Relaxed crystal structures

Ta11V4 (P42/mnm), relaxed in r2SCAN:
{"group": "P4_2/mnm", "cell": {"a": 9.901, "c": 5.219}, "sites": [["Ta", "2a", 0, 0, 0], ["Ta", "4f", 0.3943, 0.3943, 0], ["Ta", "8i", 0.1278, 0.467, 0], ["Ta", "8j", 0.1859, 0.1859, 0.2505], ["V", "8i", 0.0675, 0.7444, 0]]}

NeTa54 (P-4m2), no spin, relaxed in r2SCAN:
{"group": "P-4m2", "cell": {"a": 9.972, "c": 9.972}, "sites": [["Ne", "1a", 0, 0, 0], ["Ta", "4j", 0.2032, 0, 0.1031], ["Ta", "4j", 0.1665, 0, 0.4171], ["Ta", "4j", 0.1695, 0, 0.7425], ["Ta", "2g", 0, 0.5, 0.9153], ["Ta", "2g", 0, 0.5, 0.5775], ["Ta", "2g", 0, 0.5, 0.2476], ["Ta", "8l", 0.1672, 0.3332, 0.0848], ["Ta", "8l", 0.1654, 0.3345, 0.4161], ["Ta", "8l", 0.1717, 0.3385, 0.7435], ["Ta", "4k", 0.3348, 0.5, 0.9187], ["Ta", "4k", 0.3346, 0.5, 0.5816], ["Ta", "4k", 0.3333, 0.5, 0.2487]]}

Ta54Be (P4/mmm), no spin, relaxed in r2SCAN:
{"group": "P4/mmm", "cell": {"a": 9.903, "c": 10.065}, "sites": [["Be", "1a", 0, 0, 0], ["Ta", "2g", 0, 0, 0.2158], ["Ta", "1b", 0, 0, 0.5], ["Ta", "8s", 0.3316, 0, 0.166], ["Ta", "4m", 0.3375, 0, 0.5], ["Ta", "8r", 0.335, 0.335, 0.1659], ["Ta", "4k", 0.3352, 0.3352, 0.5], ["Ta", "4j", 0.1697, 0.1697, 0], ["Ta", "8r", 0.1737, 0.1737, 0.3397], ["Ta", "4n", 0.1664, 0.5, 0], ["Ta", "8t", 0.1642, 0.5, 0.331], ["Ta", "1c", 0.5, 0.5, 0], ["Ta", "2h", 0.5, 0.5, 0.3329]]}

Ta11V4 (P42/mnm), relaxed in MS2:
{"group": "P4_2/mnm", "cell": {"a": 9.813, "c": 5.198}, "sites": [["Ta", "2a", 0, 0, 0], ["Ta", "4f", 0.3944, 0.3944, 0], ["Ta", "8i", 0.1282, 0.4667, 0], ["Ta", "8j", 0.1861, 0.1861, 0.2506], ["V", "8i", 0.067, 0.7442, 0]]}
